Relaxed structures: Pm-3m HoHg(110) on Pnma TiSi(110)

2 cells of HoHg(110) on 1 of TiSi(110), with [1-10] along [001]; the film is strained by +1.7% and −3.6% in the plane and +0.4% along its normal. The learned potential PET-MAD placed the film on the substrate, for up to three pairs of terminations. DFT then relaxed up to 6 Å on each side of the interface, with the rest of the substrate held and the rest of the film rigid, and the same atoms of each slab alone.

The interface (10 Hg, 10 Ho, 16 Si and 16 Ti atoms), relaxed in r2SCAN+rVV10:
52
Lattice="4.9881 0 0 0 7.4433 0 0 0 38.4" pbc="T T F"
Ti 1.946 5.649 7.023
Si 4.44 4.837 7.094
Si 1.782 0.673 7.318
Ti 4.365 7.326 7.972
Ti 0.637 2.788 8.399
Si 3.182 2.088 8.569
Si 0.682 5.229 9.082
Ti 3.116 4.489 9.456
Ti 1.85 7.371 9.901
Si 4.242 6.614 10.364
Si 1.804 2.362 10.597
Ti 4.354 1.622 11.002
Ti 0.635 4.475 11.508
Si 3.214 3.738 11.905
Si 0.722 6.939 12.175
Ti 3.133 6.191 12.592
Ti 1.855 1.627 13.062
Si 4.275 0.87 13.48
Si 1.783 4.091 13.774
Ti 4.358 3.347 14.146
Ti 0.636 6.214 14.672
Si 3.195 5.473 15.088
Si 0.753 1.232 15.315
Ti 3.149 0.484 15.8
Ti 1.894 3.372 16.229
Si 4.346 2.648 16.56
Si 1.76 5.793 17.04
Ti 4.326 5.079 17.331
Ti 0.59 0.509 17.738
Si 3.12 7.217 18.357
Ti 3.142 2.277 18.622
Si 0.691 2.947 18.557
Ho 1.626 5.184 19.943
Hg 4.152 6.999 20.731
Ho 1.476 1.388 20.835
Hg 4.074 3.523 20.927
Hg 1.482 3.588 23.188
Ho 4.012 5.423 23.234
Ho 4.002 1.654 23.305
Hg 1.527 7.184 23.474
Ho 1.532 1.582 25.918
Hg 4.027 3.443 25.918
Ho 1.532 5.304 25.918
Hg 4.027 7.164 25.918
Ho 4.024 1.577 28.512
Ho 4.024 5.299 28.512
Hg 1.534 3.453 28.685
Hg 1.534 7.174 28.685
Hg 4.017 3.459 31.137
Hg 4.017 7.181 31.137
Ho 1.524 1.596 31.306
Ho 1.524 5.317 31.306

The strained slab of Pm-3m HoHg(110) alone (10 Hg and 10 Ho atoms), relaxed in r2SCAN+rVV10:
20
Lattice="4.9881 0 0 0 7.4433 0 0 0 24" pbc="T T F"
Ho 1.576 1.567 6.709
Ho 1.576 5.287 6.708
Hg 4.071 3.427 6.909
Hg 4.071 7.147 6.908
Hg 1.578 3.425 9.26
Hg 1.578 7.147 9.257
Ho 4.072 1.563 9.399
Ho 4.072 5.286 9.399
Ho 1.579 1.562 11.993
Hg 4.073 3.423 11.993
Ho 1.579 5.284 11.993
Hg 4.073 7.145 11.993
Ho 4.07 1.557 14.587
Ho 4.07 5.279 14.587
Hg 1.581 3.433 14.76
Hg 1.581 7.154 14.76
Hg 4.064 3.44 17.211
Hg 4.064 7.161 17.211
Ho 1.57 1.576 17.381
Ho 1.57 5.298 17.381

The interface (10 Hg, 10 Ho, 16 Si and 16 Ti atoms), relaxed in r2SCAN+rVV10:
52
Lattice="4.9881 0 0 0 7.4433 0 0 0 38.4" pbc="T T F"
Si 1.836 0.611 6.765
Ti 4.349 0.014 7.383
Ti 0.602 2.746 7.883
Si 3.133 2.145 7.966
Si 0.633 5.261 8.236
Ti 3.092 4.509 8.895
Ti 1.853 7.362 9.294
Si 4.268 6.593 9.713
Si 1.816 2.371 10.017
Ti 4.36 1.622 10.391
Ti 0.645 4.509 10.832
Si 3.232 3.751 11.299
Si 0.725 6.955 11.565
Ti 3.129 6.202 11.986
Ti 1.855 1.627 12.437
Si 4.266 0.879 12.855
Si 1.772 4.101 13.134
Ti 4.349 3.353 13.551
Ti 0.644 6.238 14.007
Si 3.221 5.483 14.413
Si 0.722 1.272 14.71
Ti 3.146 0.506 15.173
Ti 1.855 3.395 15.636
Si 4.277 2.636 16.064
Si 1.829 5.889 16.249
Ti 4.395 5.157 16.644
Ti 0.634 0.506 17.098
Si 3.161 7.211 17.773
Si 0.671 2.851 18.061
Ti 3.1 2.264 18.351
Ti 1.846 5.017 18.563
Si 4.298 4.567 19.045
Ho 0.233 7.07 20.159
Ho 0.43 3.075 21.038
Hg 2.87 1.3 21.172
Hg 2.81 5.094 21.239
Hg 0.255 1.168 23.414
Hg 0.229 5.102 23.414
Ho 2.753 6.874 23.572
Ho 2.797 3.155 23.684
Hg 2.795 1.297 26.206
Ho 0.301 3.158 26.206
Hg 2.795 5.019 26.206
Ho 0.301 6.879 26.206
Ho 2.792 3.153 28.8
Ho 2.792 6.875 28.8
Hg 0.302 1.307 28.973
Hg 0.302 5.029 28.973
Hg 2.785 1.314 31.424
Hg 2.785 5.035 31.424
Ho 0.292 3.172 31.594
Ho 0.292 6.893 31.594
